Relaxed structures: Im-3m Ta(100) on P4/mbm YB4(001)

5 cells of Ta(100) on 1 of YB4(001), with [012] along [100]; the film is strained by −3.7% and −3.7% in the plane and +4.9% along its normal. The learned potential PET-MAD placed the film on the substrate, for up to three pairs of terminations. DFT then relaxed up to 6 Å on each side of the interface, with the rest of the substrate held and the rest of the film rigid, and the same atoms of each slab alone.

The interface (B48Ta35Y12), relaxed in r2SCAN+rVV10:
95
Lattice="7.0959 0 0 0 7.0959 0 0 0 35.84" pbc="T T F"
Y 2.237 1.313 6.973
Y 5.781 2.237 6.975
Y 1.307 4.857 6.973
Y 4.856 5.792 6.976
B 3.546 3.547 7.447
B 7.094 7.094 7.446
B 5.862 0.274 8.765
B 4.18 0.632 8.774
B 0.276 1.232 8.763
B 3.822 2.313 8.767
B 0.629 2.913 8.774
B 2.311 3.272 8.763
B 4.78 3.823 8.764
B 6.462 4.178 8.772
B 3.271 4.781 8.762
B 6.82 5.86 8.765
B 2.916 6.463 8.773
B 1.233 6.819 8.765
B 3.547 3.548 9.97
B 0.001 7.094 9.971
Y 2.247 1.298 10.765
Y 5.793 2.245 10.765
Y 1.296 4.843 10.764
Y 4.847 5.796 10.766
B 0.001 0 11.579
B 3.548 3.549 11.579
B 5.853 0.268 12.802
B 4.163 0.617 12.78
B 0.27 1.244 12.793
B 3.814 2.306 12.775
B 0.611 2.932 12.771
B 2.295 3.285 12.767
B 4.792 3.821 12.777
B 6.478 4.163 12.788
B 3.276 4.804 12.763
B 6.826 5.851 12.791
B 2.934 6.487 12.767
B 1.246 6.831 12.79
B 3.534 3.567 13.952
B 0.01 7.09 14.016
Y 2.254 1.311 14.78
Y 5.789 2.241 14.789
Y 1.265 4.826 14.778
Y 4.842 5.805 14.796
B 3.524 3.588 15.566
B 0.025 7.063 15.686
B 4.252 0.666 16.616
B 0.578 2.911 16.641
B 2.976 6.549 16.633
B 3.896 2.332 16.692
B 2.296 3.184 16.741
B 4.784 3.895 16.719
B 6.489 4.179 16.704
B 3.151 4.801 16.774
B 5.881 0.249 16.9
B 0.256 1.26 16.902
B 6.81 5.84 16.875
B 1.285 6.931 16.868
B 3.579 3.49 18.116
B 2.153 6.157 18.174
Ta 5.717 2.449 18.303
Ta 2.728 1.264 18.399
Ta 4.486 5.75 18.371
Ta 1.329 4.102 18.603
Ta 0.094 6.978 18.901
Ta 3.608 3.397 20.396
Ta 4.974 0.618 20.466
Ta 0.745 2.037 20.475
Ta 6.379 4.777 20.484
Ta 2.249 6.228 20.49
Ta 1.47 4.108 22.15
Ta 2.881 1.3 22.172
Ta 5.713 2.693 22.187
Ta 4.319 5.548 22.166
Ta 0.055 6.961 22.159
Ta 5.027 0.576 23.899
Ta 0.769 1.996 23.899
Ta 3.608 3.415 23.899
Ta 6.446 4.834 23.899
Ta 2.189 6.253 23.899
Ta 2.896 1.286 25.643
Ta 5.734 2.705 25.643
Ta 1.477 4.124 25.643
Ta 4.315 5.543 25.643
Ta 0.058 6.963 25.643
Ta 5.024 0.577 27.371
Ta 0.766 1.996 27.371
Ta 3.605 3.415 27.371
Ta 6.443 4.834 27.371
Ta 2.185 6.253 27.371
Ta 2.893 1.288 28.936
Ta 5.732 2.707 28.936
Ta 1.474 4.126 28.936
Ta 4.312 5.545 28.936
Ta 0.055 6.964 28.936

The strained slab of Im-3m Ta(100) alone (Ta35), relaxed in r2SCAN+rVV10:
35
Lattice="7.0959 0 0 0 7.0959 0 0 0 24" pbc="T T F"
Ta 2.891 1.344 6.892
Ta 5.729 2.763 6.892
Ta 1.471 4.182 6.892
Ta 4.31 5.601 6.892
Ta 0.052 7.021 6.892
Ta 5.02 0.634 8.492
Ta 0.763 2.053 8.492
Ta 3.601 3.472 8.492
Ta 6.44 4.892 8.492
Ta 2.182 6.311 8.492
Ta 2.892 1.343 10.21
Ta 5.73 2.763 10.21
Ta 1.473 4.182 10.21
Ta 4.311 5.601 10.21
Ta 0.054 7.02 10.21
Ta 5.021 0.634 11.998
Ta 0.763 2.053 11.998
Ta 3.602 3.472 11.998
Ta 6.44 4.891 11.998
Ta 2.183 6.31 11.998
Ta 2.89 1.343 13.741
Ta 5.728 2.762 13.741
Ta 1.471 4.181 13.741
Ta 4.309 5.601 13.741
Ta 0.052 7.02 13.741
Ta 5.018 0.634 15.469
Ta 0.76 2.053 15.469
Ta 3.599 3.472 15.469
Ta 6.437 4.891 15.469
Ta 2.179 6.31 15.469
Ta 2.887 1.345 17.035
Ta 5.726 2.764 17.035
Ta 1.468 4.183 17.035
Ta 4.306 5.602 17.035
Ta 0.049 7.021 17.035
